Relaxed structures from a DFT study of these cases:
- trimethylaluminium adsorbed on a full inhibitor layer of acetic acid (bound by AcOH + OH* → C2H3O2* + H2O; 3.4 per nm²) on amorphous SiO2 with 4.1 OH per nm²
- the reaction O-H* + AlMe3 → O-AlMe2* + CH4 (AlMe3 = trimethylaluminium) at a full inhibitor layer of acetic acid (bound by AcOH + OH* → C2H3O2* + H2O; 3.4 per nm²) on amorphous SiO2 with 4.1 OH per nm²
- the reaction [C2H3O2]* + AlMe3 → Me* + [C2H3O2]AlMe2 (AlMe3 = trimethylaluminium) at a full inhibitor layer of acetic acid (bound by AcOH + OH* → C2H3O2* + H2O; 3.4 per nm²) on amorphous SiO2 with 4.1 OH per nm²
- trimethylaluminium adsorbed on a full inhibitor layer of acetic acid (bound by AcOH + OH* → C2H3O2* + H2O; 3.4 per nm²), less one molecule per cell, on amorphous SiO2 with 4.1 OH per nm²
- the reaction O-H* + AlMe3 → O-AlMe2* + CH4 (AlMe3 = trimethylaluminium) at a full inhibitor layer of acetic acid (bound by AcOH + OH* → C2H3O2* + H2O; 3.4 per nm²), less one molecule per cell, on amorphous SiO2 with 4.1 OH per nm²
- the reaction [C2H3O2]* + AlMe3 → Me* + [C2H3O2]AlMe2 (AlMe3 = trimethylaluminium) at a full inhibitor layer of acetic acid (bound by AcOH + OH* → C2H3O2* + H2O; 3.4 per nm²), less one molecule per cell, on amorphous SiO2 with 4.1 OH per nm²

They can include metastable forms and reference structures, such as a clean host or a free molecule. Learned potentials proposed many of the starting structures, and made any amorphous part.

A slab (AlC13H31O65Si29), relaxed in r2SCAN+rVV10 with the first 34 atoms held:
139
Lattice="12.0481 0 0 -0.1842 12.0409 0 0 0 27.5" pbc="T T F"
H 6.495 8.504 6
H 1.397 2.37 6.221
H 5.891 4.253 6.189
H 11.44 11.547 6.235
O 0.269 11.591 6.618
O 0.771 2.226 6.933
O 8.161 3.645 7.092
H 10.633 4.226 7.212
Si 6.606 3.958 7.436
Si 6.571 8.685 7.449
Si 0.771 0.764 7.654
O 7.192 10.182 7.743
H 2.94 4.14 7.884
Si 9.444 3.98 8.027
O 5.941 2.668 8.148
O 7.549 7.546 8.092
O 5.076 8.57 8.086
O 2.237 0.405 8.21
O 6.488 5.182 8.481
O 9.145 0.083 8.704
O 11.695 0.874 8.784
O 9.067 5.368 8.81
O 3.884 10.753 8.875
O 9.703 2.679 8.951
Si 7.654 6.183 8.968
Si 7.948 10.878 9
Si 3.326 0.06 9.347
Si 10.2 1.178 9.301
Si 4.285 9.267 9.312
O 8.806 9.659 9.647
O 2.968 8.441 9.835
O 6.863 11.426 10.101
O 5.329 9.28 10.562
O 2.308 11.819 10.685
Si 2.998 4.299 9.33
O 2.971 5.891 9.483
O 4.469 1.167 9.661
Si 5.35 2.524 9.656
O 4.373 3.755 9.985
O 1.796 3.567 10.137
O 7.296 6.468 10.509
Si 2.839 7.028 10.595
O 6.534 2.644 10.771
O 10.329 1.103 10.91
Si 9.209 9.474 11.212
O 1.416 6.799 11.343
O 10.696 9.998 11.486
O 11.741 3.276 11.562
O 4.141 7.032 11.578
Si 1.313 3.309 11.665
O 9.009 7.965 11.723
Si 7.115 11.479 11.708
O 9.038 3.177 11.773
Si 10.456 2.376 11.919
Si 4.979 8.395 11.921
Si 7.59 2.468 11.978
Si 7.672 7.074 11.951
Si 2.008 0.288 12.137
O 7.888 0.882 12.092
O 8.216 10.388 12.09
O 1.975 1.922 12.219
O 0.316 11.82 12.307
O 6.419 7.962 12.521
O 1.742 4.566 12.622
O 5.889 11.215 12.738
Si 1.21 6.098 12.809
Si 11.429 10.617 12.783
O 3.993 9.233 12.891
O 7.997 5.907 12.997
O 2.775 11.601 13.229
O 10.73 1.849 13.421
O 11.743 6.072 13.417
O 0.248 9.379 13.352
O 7.048 2.86 13.462
O 1.95 7.2 13.763
O 10.361 11.271 13.852
Si 3.358 10.275 13.959
H 4.224 2.82 14.332
Si 10.244 0.719 14.446
Si 1.15 8.491 14.367
Si 5.915 11.324 14.372
Si 8.444 5.84 14.561
O 6.169 0.822 14.787
O 8.721 1.097 14.843
Si 7.331 1.934 14.767
O 9.059 4.35 14.782
O 9.667 6.93 14.795
H 2.564 2.629 14.908
Si 11.227 6.573 14.887
O 2.276 9.512 14.904
O 7.202 10.439 14.922
O 4.547 10.725 14.951
O 1.021 0.433 15.195
C 3.614 2.615 15.208
H 6.719 7.333 15.394
O 0.065 7.85 15.399
O 1.291 4.667 15.52
H 6.219 5.649 15.536
H 3.835 1.635 15.625
H 9.204 4.079 15.711
C 7.062 6.328 15.657
H 9.611 9.954 15.798
O 10.982 0.782 15.933
O 4.236 4.833 15.938
C 0.24 0.468 16.113
O 7.082 2.785 16.142
O 11.323 5.433 16.091
C 3.788 3.672 16.225
C 7.605 10.517 16.22
C 0.335 4.621 16.259
H 8.589 8.638 16.294
C 8.812 9.686 16.491
H 7.36 6.33 16.707
O 7.02 11.195 17.029
H 1.954 6.799 17.116
H 11.345 3.062 17.239
C 7.807 2.816 17.286
O 8.918 3.296 17.311
C 0.166 3.698 17.416
C 0.568 0.144 17.533
O 3.48 3.491 17.46
H 9.128 9.82 17.521
H 1.07 3.112 17.559
H 1.632 0.281 17.709
H 0.138 11.132 17.698
Al 3.958 5.315 17.75
C 2.47 6.539 18.044
H 12.018 0.736 18.223
H 7.095 1.135 18.304
H -0.058 4.278 18.312
C 7.093 2.22 18.446
H 6.453 4.967 18.418
H 6.051 2.539 18.453
H 2.817 7.474 18.494
H 1.717 6.127 18.725
C 5.583 5.489 18.82
H 5.863 6.541 18.93
H 7.592 2.478 19.375
H 5.423 5.107 19.835

A slab (C9H22O63Si29), relaxed in r2SCAN+rVV10 with the first 34 atoms held:
123
Lattice="12.0481 0 0 -0.1842 12.0409 0 0 0 27.5" pbc="T T F"
H 6.495 8.504 6
H 1.397 2.37 6.221
H 5.891 4.253 6.189
H 11.44 11.547 6.235
O 0.269 11.591 6.618
O 0.771 2.226 6.933
O 8.161 3.645 7.092
H 10.633 4.226 7.212
Si 6.606 3.958 7.436
Si 6.571 8.685 7.449
Si 0.771 0.764 7.654
O 7.192 10.182 7.743
H 2.94 4.14 7.884
Si 9.444 3.98 8.027
O 5.941 2.668 8.148
O 7.549 7.546 8.092
O 5.076 8.57 8.086
O 2.237 0.405 8.21
O 6.488 5.182 8.481
O 9.145 0.083 8.704
O 11.695 0.874 8.784
O 9.067 5.368 8.81
O 3.884 10.753 8.875
O 9.703 2.679 8.951
Si 7.654 6.183 8.968
Si 7.948 10.878 9
Si 3.326 0.06 9.347
Si 10.2 1.178 9.301
Si 4.285 9.267 9.312
O 8.806 9.659 9.647
O 2.968 8.441 9.835
O 6.863 11.426 10.101
O 5.329 9.28 10.562
O 2.308 11.819 10.685
Si 3 4.297 9.329
O 2.985 5.891 9.476
O 4.471 1.166 9.659
Si 5.351 2.523 9.656
O 4.373 3.753 9.985
O 1.795 3.567 10.132
O 7.307 6.463 10.515
Si 2.839 7.026 10.587
O 6.537 2.647 10.766
O 10.331 1.102 10.909
Si 9.203 9.475 11.213
O 1.406 6.794 11.313
O 10.692 9.994 11.479
O 11.742 3.277 11.564
O 4.134 7.035 11.58
Si 1.315 3.309 11.663
O 9.009 7.967 11.734
Si 7.11 11.486 11.71
O 9.044 3.178 11.763
Si 10.459 2.374 11.919
Si 4.978 8.394 11.923
Si 7.595 2.472 11.97
Si 7.676 7.07 11.958
Si 2.002 0.289 12.135
O 7.895 0.888 12.08
O 8.203 10.384 12.09
O 1.971 1.92 12.214
O 0.309 11.819 12.298
O 6.416 7.949 12.523
O 1.742 4.572 12.608
O 5.885 11.25 12.749
Si 1.209 6.104 12.784
Si 11.427 10.613 12.774
O 4.01 9.239 12.902
O 8.011 5.909 13.011
O 2.761 11.59 13.223
O 10.735 1.836 13.418
O 11.742 6.076 13.396
O 0.237 9.377 13.356
O 7.054 2.87 13.455
O 1.95 7.221 13.718
O 10.348 11.255 13.837
Si 3.352 10.277 13.962
Si 10.234 0.701 14.43
Si 1.147 8.487 14.358
Si 5.888 11.371 14.383
Si 8.492 5.732 14.553
O 9.175 4.259 14.652
O 6.134 0.871 14.805
O 8.704 1.066 14.797
Si 7.337 1.938 14.756
Si 11.262 6.527 14.891
O 9.684 6.833 14.879
O 2.276 9.501 14.904
O 7.168 10.484 14.947
O 4.53 10.749 14.957
O 0.987 0.306 15.221
O 0.074 7.825 15.395
H 9.402 3.945 15.549
O 1.555 4.913 15.502
H 6.26 5.369 15.503
H 6.714 7.073 15.553
C 7.087 6.055 15.697
H 9.54 9.802 15.699
O 10.954 0.754 15.925
O 11.466 5.332 16.029
C 0.194 0.385 16.124
O 7.179 2.791 16.149
C 0.59 4.672 16.183
C 7.626 10.576 16.223
H 8.447 8.625 16.372
C 8.778 9.66 16.467
H 7.387 5.947 16.744
O 7.132 11.318 17.036
H 11.673 3.04 17.138
O 9.154 3.156 17.146
C 7.988 2.839 17.228
H 1.423 3.046 17.265
C 0.519 3.651 17.269
H 9.184 9.831 17.461
C 0.481 0.064 17.555
H 1.554 0.019 17.717
H -0.138 11.126 17.774
H 0.005 0.785 18.218
H 0.413 4.158 18.23
H 7.009 1.426 18.428
C 7.281 2.483 18.489
H 6.353 3.051 18.562
H 7.92 2.663 19.349

A molecule (AlC4H9O2), relaxed in r2SCAN+rVV10:
16
AlC4H9O2
C -0.049 -2.409 -1.642
C -0.033 -1.185 -0.8
O 0.678 -0.172 -1.115
O -0.721 -1.086 0.27
H 0.964 -2.808 -1.706
H -0.351 -2.141 -2.655
H -0.723 -3.154 -1.23
Al 0.01 0.673 0.462
C 1.341 0.767 1.874
H 1.976 -0.121 1.908
H 0.879 0.87 2.86
H 2.001 1.631 1.751
C -1.29 2.062 0.065
H -0.805 3.01 -0.185
H -1.937 1.8 -0.776
H -1.941 2.264 0.921

A slab (AlC11H29O64Si29), relaxed in r2SCAN+rVV10 with the first 34 atoms held:
134
Lattice="12.0481 0 0 -0.1842 12.0409 0 0 0 27.5" pbc="T T F"
H 6.495 8.504 6
H 1.397 2.37 6.221
H 5.891 4.253 6.189
H 11.44 11.547 6.235
O 0.269 11.591 6.618
O 0.771 2.226 6.933
O 8.161 3.645 7.092
H 10.633 4.226 7.212
Si 6.606 3.958 7.436
Si 6.571 8.685 7.449
Si 0.771 0.764 7.654
O 7.192 10.182 7.743
H 2.94 4.14 7.884
Si 9.444 3.98 8.027
O 5.941 2.668 8.148
O 7.549 7.546 8.092
O 5.076 8.57 8.086
O 2.237 0.405 8.21
O 6.488 5.182 8.481
O 9.145 0.083 8.704
O 11.695 0.874 8.784
O 9.067 5.368 8.81
O 3.884 10.753 8.875
O 9.703 2.679 8.951
Si 7.654 6.183 8.968
Si 7.948 10.878 9
Si 3.326 0.06 9.347
Si 10.2 1.178 9.301
Si 4.285 9.267 9.312
O 8.806 9.659 9.647
O 2.968 8.441 9.835
O 6.863 11.426 10.101
O 5.329 9.28 10.562
O 2.308 11.819 10.685
Si 2.993 4.296 9.326
O 2.991 5.89 9.477
O 4.472 1.164 9.662
Si 5.348 2.524 9.654
O 4.363 3.747 9.987
O 1.781 3.564 10.115
O 7.313 6.46 10.523
Si 2.841 7.026 10.585
O 6.538 2.668 10.754
O 10.34 1.103 10.906
Si 9.208 9.487 11.216
O 1.411 6.798 11.312
O 10.694 10.011 11.49
O 11.738 3.287 11.572
O 4.135 7.039 11.585
Si 1.31 3.313 11.65
O 9.005 7.976 11.745
Si 7.108 11.489 11.712
O 9.046 3.181 11.761
Si 10.46 2.368 11.927
Si 4.967 8.409 11.922
Si 7.595 2.477 11.957
Si 7.665 7.093 11.959
Si 2.012 0.291 12.136
O 7.888 0.896 12.051
O 8.203 10.389 12.092
O 1.96 1.921 12.202
O 0.341 11.791 12.376
O 6.403 7.959 12.528
O 1.778 4.574 12.581
Si 1.239 6.102 12.783
Si 11.42 10.592 12.814
O 5.892 11.253 12.759
O 3.994 9.258 12.887
O 7.963 5.941 13.05
O 2.786 11.642 13.247
O 10.74 1.813 13.408
O 7.033 2.879 13.434
O 11.776 6.054 13.392
O 0.196 9.322 13.374
O 1.977 7.224 13.715
O 10.365 11.251 13.874
Si 3.358 10.298 13.961
H 5.643 4.955 14.152
Si 1.157 8.477 14.377
Si 5.896 11.379 14.398
Si 10.24 0.702 14.468
Si 8.605 5.685 14.499
O 9.218 4.203 14.556
H 4.902 6.506 14.573
O 8.672 1.058 14.719
Si 7.321 1.934 14.734
O 6.101 0.889 14.799
Si 11.331 6.479 14.907
O 9.745 6.78 14.865
O 2.248 9.552 14.871
C 5.223 5.537 14.97
O 7.159 10.493 14.975
O 4.538 10.741 14.959
H 9.494 3.85 15.425
O 1.584 4.837 15.407
H 4.341 5.056 15.391
O 0.115 7.778 15.418
O 7.502 5.915 15.704
H 9.392 9.488 15.714
O 11.014 0.802 15.881
O 11.515 5.246 16
C 6.229 5.791 16.035
O 7.201 2.83 16.113
C 0.645 4.576 16.119
C 7.67 10.619 16.24
H 2.882 6.776 16.296
H 10.618 1.417 16.51
C 8.678 9.562 16.534
H 8.173 8.596 16.605
H 0.644 2.545 16.651
H 3.774 8.225 16.778
O 9.267 2.93 16.971
O 7.319 11.496 16.985
C 8.065 2.849 17.151
C 0.626 3.512 17.16
O 5.965 5.936 17.222
C 3.256 7.336 17.157
H 9.182 9.781 17.47
H 2.375 7.714 17.689
H 1.537 3.58 17.752
H 11.791 3.574 17.788
H 3.772 3.794 17.949
Al 4.42 6.299 18.371
H 6.884 1.826 18.546
C 7.395 2.79 18.469
H 6.625 3.562 18.524
C 3.861 4.453 18.821
H 8.118 2.901 19.27
H 2.882 4.463 19.315
H 5.781 8.239 19.417
H 4.538 3.961 19.527
C 5.294 7.334 19.796
H 6.059 6.757 20.326
H 4.577 7.665 20.554

A slab (AlC11H29O64Si29), relaxed in r2SCAN+rVV10 with the first 34 atoms held:
134
Lattice="12.0481 0 0 -0.1842 12.0409 0 0 0 27.5" pbc="T T F"
H 6.495 8.504 6
H 1.397 2.37 6.221
H 5.891 4.253 6.189
H 11.44 11.547 6.235
O 0.269 11.591 6.618
O 0.771 2.226 6.933
O 8.161 3.645 7.092
H 10.633 4.226 7.212
Si 6.606 3.958 7.436
Si 6.571 8.685 7.449
Si 0.771 0.764 7.654
O 7.192 10.182 7.743
H 2.94 4.14 7.884
Si 9.444 3.98 8.027
O 5.941 2.668 8.148
O 7.549 7.546 8.092
O 5.076 8.57 8.086
O 2.237 0.405 8.21
O 6.488 5.182 8.481
O 9.145 0.083 8.704
O 11.695 0.874 8.784
O 9.067 5.368 8.81
O 3.884 10.753 8.875
O 9.703 2.679 8.951
Si 7.654 6.183 8.968
Si 7.948 10.878 9
Si 3.326 0.06 9.347
Si 10.2 1.178 9.301
Si 4.285 9.267 9.312
O 8.806 9.659 9.647
O 2.968 8.441 9.835
O 6.863 11.426 10.101
O 5.329 9.28 10.562
O 2.308 11.819 10.685
Si 3 4.301 9.327
O 3.005 5.895 9.472
O 4.472 1.164 9.663
Si 5.35 2.523 9.654
O 4.368 3.749 9.987
O 1.79 3.584 10.132
O 7.307 6.466 10.518
Si 2.842 7.025 10.585
O 6.541 2.669 10.752
O 10.337 1.103 10.906
Si 9.207 9.489 11.216
O 1.409 6.781 11.304
O 10.692 10.016 11.491
O 11.741 3.284 11.561
O 4.132 7.041 11.589
Si 1.312 3.317 11.661
O 9.008 7.977 11.739
Si 7.107 11.488 11.713
O 9.048 3.182 11.764
Si 10.463 2.37 11.924
Si 4.969 8.409 11.923
O 7.888 0.895 12.047
Si 7.597 2.476 11.956
Si 7.668 7.092 11.953
Si 2.01 0.294 12.134
O 8.203 10.389 12.093
O 1.972 1.925 12.206
O 0.327 11.819 12.352
O 6.405 7.954 12.527
O 1.754 4.572 12.615
Si 1.218 6.107 12.783
Si 11.417 10.618 12.805
O 5.893 11.247 12.761
O 3.995 9.257 12.889
O 7.984 5.927 13.021
O 2.757 11.621 13.255
O 10.747 1.831 13.409
O 7.034 2.878 13.431
O 11.753 6.072 13.393
O 0.215 9.363 13.368
O 1.959 7.235 13.704
O 10.37 11.273 13.873
Si 3.357 10.289 13.97
H 5.664 4.649 14.068
H 4.993 6.261 14.239
Si 1.146 8.489 14.366
Si 5.898 11.38 14.402
Si 10.242 0.723 14.47
Si 8.561 5.716 14.506
O 9.154 4.229 14.622
O 8.672 1.069 14.704
Si 7.317 1.936 14.735
O 6.092 0.895 14.786
C 5.203 5.333 14.78
Si 11.298 6.501 14.906
O 9.711 6.802 14.871
O 2.265 9.52 14.894
O 7.162 10.512 14.994
O 4.535 10.747 14.959
H 4.269 4.937 15.169
O 0.094 7.8 15.406
H 9.446 3.897 15.493
O 1.611 5.001 15.529
O 7.375 6.011 15.616
H 9.514 9.689 15.743
O 11.007 0.83 15.887
C 6.129 5.657 15.893
O 11.49 5.271 16
O 7.186 2.818 16.12
C 0.655 4.693 16.199
C 7.713 10.689 16.239
H 10.575 1.414 16.524
H 8.299 8.675 16.504
C 8.754 9.665 16.525
H 0.498 2.684 16.784
O 9.24 2.878 17.008
O 7.378 11.591 16.961
O 5.762 5.679 17.063
H 5.932 8.597 17.054
C 8.037 2.798 17.174
C 0.644 3.655 17.267
H 9.198 9.845 17.499
H 1.612 3.636 17.762
H 9.035 6.888 17.762
H 11.884 3.816 17.975
C 5.896 8.407 18.135
H 8.804 5.255 18.361
H 4.849 8.537 18.429
H 6.909 1.692 18.539
C 7.348 2.692 18.479
H 6.53 3.412 18.531
C 8.52 6.301 18.528
Al 6.561 6.604 18.621
H 6.457 9.216 18.613
H 8.048 2.849 19.294
H 8.974 6.577 19.488
H 4.675 5.26 19.793
C 5.641 5.676 20.1
H 6.217 4.859 20.546
H 5.423 6.373 20.916

A slab (AlC11H29O64Si29), relaxed in r2SCAN+rVV10 with the first 34 atoms held:
134
Lattice="12.0481 0 0 -0.1842 12.0409 0 0 0 27.5" pbc="T T F"
H 6.495 8.504 6
H 1.397 2.37 6.221
H 5.891 4.253 6.189
H 11.44 11.547 6.235
O 0.269 11.591 6.618
O 0.771 2.226 6.933
O 8.161 3.645 7.092
H 10.633 4.226 7.212
Si 6.606 3.958 7.436
Si 6.571 8.685 7.449
Si 0.771 0.764 7.654
O 7.192 10.182 7.743
H 2.94 4.14 7.884
Si 9.444 3.98 8.027
O 5.941 2.668 8.148
O 7.549 7.546 8.092
O 5.076 8.57 8.086
O 2.237 0.405 8.21
O 6.488 5.182 8.481
O 9.145 0.083 8.704
O 11.695 0.874 8.784
O 9.067 5.368 8.81
O 3.884 10.753 8.875
O 9.703 2.679 8.951
Si 7.654 6.183 8.968
Si 7.948 10.878 9
Si 3.326 0.06 9.347
Si 10.2 1.178 9.301
Si 4.285 9.267 9.312
O 8.806 9.659 9.647
O 2.968 8.441 9.835
O 6.863 11.426 10.101
O 5.329 9.28 10.562
O 2.308 11.819 10.685
Si 3 4.301 9.327
O 3.003 5.895 9.473
O 4.471 1.165 9.663
Si 5.35 2.524 9.653
O 4.368 3.749 9.986
O 1.791 3.582 10.132
O 7.308 6.465 10.518
Si 2.841 7.025 10.585
O 6.541 2.669 10.751
O 10.337 1.103 10.906
Si 9.208 9.489 11.215
O 1.408 6.782 11.305
O 10.693 10.015 11.49
O 11.741 3.284 11.56
O 4.131 7.041 11.589
Si 1.311 3.316 11.66
O 9.007 7.978 11.739
Si 7.107 11.487 11.713
O 9.048 3.182 11.763
Si 10.463 2.37 11.923
Si 4.969 8.409 11.923
O 7.886 0.895 12.047
Si 7.597 2.476 11.954
Si 7.669 7.092 11.953
Si 2.01 0.293 12.134
O 8.205 10.39 12.093
O 1.971 1.925 12.206
O 0.327 11.818 12.352
O 6.404 7.954 12.526
O 1.752 4.573 12.614
Si 1.217 6.107 12.783
Si 11.417 10.617 12.805
O 5.895 11.243 12.761
O 3.995 9.257 12.89
O 7.984 5.929 13.023
O 2.757 11.621 13.254
O 10.748 1.831 13.408
O 7.034 2.878 13.429
O 11.751 6.071 13.394
O 0.214 9.362 13.368
O 1.958 7.234 13.704
O 10.372 11.274 13.872
Si 3.357 10.289 13.97
H 5.663 4.639 14.067
H 5.015 6.263 14.211
Si 1.145 8.488 14.367
Si 5.898 11.378 14.402
Si 10.243 0.724 14.469
Si 8.559 5.717 14.508
O 9.153 4.23 14.624
O 8.673 1.069 14.702
Si 7.317 1.934 14.732
O 6.094 0.893 14.783
C 5.204 5.338 14.765
Si 11.297 6.501 14.907
O 9.709 6.801 14.876
O 2.265 9.52 14.893
O 7.163 10.512 14.996
O 4.535 10.746 14.958
H 4.261 4.959 15.149
O 0.094 7.8 15.406
H 9.442 3.897 15.496
O 1.61 4.999 15.526
O 7.372 6.009 15.619
H 9.527 9.706 15.748
O 11.006 0.832 15.886
C 6.121 5.663 15.885
O 11.49 5.273 16.003
O 7.186 2.816 16.117
C 0.656 4.696 16.202
C 7.717 10.691 16.238
H 10.57 1.414 16.523
H 8.312 8.677 16.491
C 8.761 9.671 16.524
H 0.491 2.692 16.804
O 9.238 2.874 17.013
H 5.958 8.61 17.015
O 7.384 11.597 16.959
O 5.744 5.69 17.051
C 8.034 2.789 17.173
C 0.648 3.666 17.278
H 9.197 9.846 17.503
H 1.621 3.644 17.764
H 9.013 6.871 17.794
H 11.895 3.837 17.992
C 5.896 8.429 18.096
H 8.75 5.238 18.375
H 4.845 8.575 18.366
H 6.938 1.649 18.532
C 7.34 2.665 18.474
H 6.497 3.355 18.516
C 8.48 6.285 18.549
Al 6.524 6.621 18.609
H 6.457 9.236 18.579
H 8.028 2.846 19.294
H 8.927 6.546 19.516
H 4.49 5.626 19.862
C 5.556 5.744 20.085
H 5.937 4.758 20.369
H 5.609 6.358 20.992

A slab (C8H20O64Si29), relaxed in r2SCAN+rVV10 with the first 34 atoms held:
121
Lattice="12.0481 0 0 -0.1842 12.0409 0 0 0 27.5" pbc="T T F"
H 6.495 8.504 6
H 1.397 2.37 6.221
H 5.891 4.253 6.189
H 11.44 11.547 6.235
O 0.269 11.591 6.618
O 0.771 2.226 6.933
O 8.161 3.645 7.092
H 10.633 4.226 7.212
Si 6.606 3.958 7.436
Si 6.571 8.685 7.449
Si 0.771 0.764 7.654
O 7.192 10.182 7.743
H 2.94 4.14 7.884
Si 9.444 3.98 8.027
O 5.941 2.668 8.148
O 7.549 7.546 8.092
O 5.076 8.57 8.086
O 2.237 0.405 8.21
O 6.488 5.182 8.481
O 9.145 0.083 8.704
O 11.695 0.874 8.784
O 9.067 5.368 8.81
O 3.884 10.753 8.875
O 9.703 2.679 8.951
Si 7.654 6.183 8.968
Si 7.948 10.878 9
Si 3.326 0.06 9.347
Si 10.2 1.178 9.301
Si 4.285 9.267 9.312
O 8.806 9.659 9.647
O 2.968 8.441 9.835
O 6.863 11.426 10.101
O 5.329 9.28 10.562
O 2.308 11.819 10.685
Si 3 4.298 9.327
O 3.004 5.892 9.468
O 4.471 1.164 9.661
Si 5.352 2.522 9.656
O 4.369 3.748 9.987
O 1.789 3.574 10.127
O 7.314 6.46 10.522
Si 2.844 7.023 10.581
O 6.539 2.66 10.76
O 10.339 1.101 10.905
Si 9.201 9.483 11.218
O 1.41 6.779 11.296
O 10.686 10.011 11.492
O 11.741 3.28 11.568
O 4.134 7.039 11.584
Si 1.312 3.312 11.657
O 9.008 7.972 11.742
Si 7.105 11.489 11.712
O 9.047 3.18 11.756
Si 10.46 2.368 11.925
Si 4.971 8.406 11.92
Si 7.599 2.472 11.961
Si 7.669 7.084 11.962
Si 2.004 0.29 12.133
O 7.898 0.891 12.051
O 8.194 10.383 12.093
O 1.968 1.92 12.206
O 0.321 11.813 12.348
O 6.408 7.962 12.521
O 1.762 4.569 12.603
Si 1.226 6.102 12.774
Si 11.417 10.608 12.804
O 5.881 11.268 12.753
O 3.998 9.256 12.888
O 7.97 5.933 13.045
O 2.749 11.615 13.255
O 10.735 1.818 13.409
O 7.044 2.865 13.443
O 11.76 6.066 13.379
O 0.223 9.355 13.36
O 1.967 7.232 13.692
O 10.376 11.256 13.881
Si 3.353 10.284 13.966
H 5.611 4.786 14.077
H 5.172 6.473 14.264
Si 1.15 8.479 14.359
Si 5.891 11.381 14.393
Si 10.246 0.706 14.473
Si 8.554 5.698 14.53
O 9.201 4.22 14.567
O 8.677 1.039 14.73
Si 7.333 1.926 14.747
O 6.108 0.886 14.811
C 5.216 5.516 14.787
Si 11.303 6.487 14.892
O 9.72 6.786 14.878
O 2.266 9.513 14.894
O 7.153 10.48 14.947
O 4.529 10.751 14.956
H 4.218 5.233 15.114
H 9.503 3.877 15.427
O 0.1 7.786 15.397
O 1.625 5 15.471
O 7.433 5.937 15.691
H 9.45 9.572 15.713
O 11.024 0.822 15.884
O 11.512 5.251 15.985
C 6.118 5.648 15.969
O 7.212 2.813 16.129
C 0.678 4.666 16.143
C 7.645 10.571 16.221
H 8.222 8.542 16.419
H 10.604 1.436 16.502
C 8.679 9.532 16.485
H 0.588 2.63 16.645
O 9.279 2.911 16.993
O 7.26 11.41 16.993
O 5.781 5.565 17.115
C 8.072 2.903 17.162
C 0.694 3.585 17.168
H 9.112 9.679 17.47
H 1.662 3.582 17.666
H 11.925 3.685 17.877
H 6.731 3.902 18.43
C 7.387 3.028 18.47
H 6.756 2.15 18.622
H 8.115 3.123 19.271

A slab (AlC11H29O64Si29), relaxed in r2SCAN+rVV10 with the first 34 atoms held:
134
Lattice="12.0481 0 0 -0.1842 12.0409 0 0 0 27.5" pbc="T T F"
H 6.495 8.504 6
H 1.397 2.37 6.221
H 5.891 4.253 6.189
H 11.44 11.547 6.235
O 0.269 11.591 6.618
O 0.771 2.226 6.933
O 8.161 3.645 7.092
H 10.633 4.226 7.212
Si 6.606 3.958 7.436
Si 6.571 8.685 7.449
Si 0.771 0.764 7.654
O 7.192 10.182 7.743
H 2.94 4.14 7.884
Si 9.444 3.98 8.027
O 5.941 2.668 8.148
O 7.549 7.546 8.092
O 5.076 8.57 8.086
O 2.237 0.405 8.21
O 6.488 5.182 8.481
O 9.145 0.083 8.704
O 11.695 0.874 8.784
O 9.067 5.368 8.81
O 3.884 10.753 8.875
O 9.703 2.679 8.951
Si 7.654 6.183 8.968
Si 7.948 10.878 9
Si 3.326 0.06 9.347
Si 10.2 1.178 9.301
Si 4.285 9.267 9.312
O 8.806 9.659 9.647
O 2.968 8.441 9.835
O 6.863 11.426 10.101
O 5.329 9.28 10.562
O 2.308 11.819 10.685
Si 3.01 4.301 9.33
O 3.003 5.895 9.48
O 4.469 1.165 9.662
Si 5.358 2.518 9.662
O 4.381 3.751 9.987
O 1.802 3.588 10.144
O 7.3 6.466 10.516
Si 2.844 7.027 10.591
O 6.529 2.629 10.791
O 10.345 1.1 10.902
Si 9.203 9.471 11.212
O 1.416 6.789 11.324
O 10.69 10.004 11.465
O 11.74 3.289 11.555
O 4.134 7.043 11.592
O 9.044 3.179 11.738
Si 1.309 3.324 11.668
O 9.012 7.959 11.734
Si 7.115 11.48 11.713
Si 10.46 2.374 11.913
Si 4.975 8.408 11.921
Si 7.613 2.45 11.98
Si 7.665 7.082 11.956
Si 2.003 0.302 12.127
O 7.927 0.87 12.078
O 8.19 10.36 12.089
O 1.969 1.931 12.213
O 0.318 11.832 12.35
O 6.41 7.965 12.524
O 1.744 4.574 12.635
Si 1.217 6.11 12.801
Si 11.407 10.618 12.775
O 5.886 11.264 12.751
O 3.997 9.258 12.889
O 7.953 5.919 13.026
O 2.749 11.628 13.249
O 0.243 9.38 13.327
O 10.727 1.833 13.394
O 11.753 6.085 13.411
O 7.117 2.829 13.483
O 1.958 7.231 13.735
O 10.345 11.254 13.834
Si 3.364 10.3 13.955
H 5.621 4.65 14.141
H 5.169 6.343 14.183
Si 1.145 8.508 14.351
Si 5.925 11.356 14.394
Si 10.341 0.716 14.492
Si 8.539 5.73 14.518
O 9.219 4.274 14.608
O 6.218 0.844 14.842
Si 7.422 1.913 14.803
C 5.216 5.433 14.784
O 9.676 6.867 14.818
O 8.798 1.067 14.893
Si 11.254 6.561 14.894
O 2.26 9.549 14.889
O 7.181 10.422 14.912
O 4.537 10.769 14.948
H 4.22 5.166 15.128
O 0.065 7.862 15.384
H 9.436 3.94 15.507
H 2.144 2.275 15.572
O 1.51 4.946 15.644
H 3.091 0.792 15.707
O 7.41 5.989 15.668
H 9.471 9.653 15.745
O 11.302 0.803 15.756
C 6.109 5.661 15.959
O 11.413 5.417 16.078
C 2.311 1.389 16.189
O 7.202 2.826 16.151
C 7.556 10.451 16.229
C 0.544 4.811 16.355
H 8.346 8.504 16.44
Al 0.725 0.317 16.501
C 8.699 9.536 16.505
O 6.987 11.144 17.032
H 2.75 1.721 17.136
O 9.195 3.263 17.081
O 5.772 5.614 17.107
C 8.009 3.048 17.212
H 11.838 10.012 17.22
H 11.734 3.236 17.473
H 9.09 9.727 17.5
C 0.462 3.995 17.6
C 0.482 10.764 17.606
H 1.469 10.302 17.687
H 1.426 3.548 17.819
H 9.832 0.444 17.951
H 0.135 4.631 18.424
C 7.269 3.048 18.499
H 6.552 3.872 18.471
H 6.702 2.12 18.59
H 0.153 11.004 18.622
C 9.673 0.38 19.026
H 8.605 0.399 19.228
H 7.957 3.169 19.329
H 9.904 11.489 19.404
H 10.16 1.221 19.517
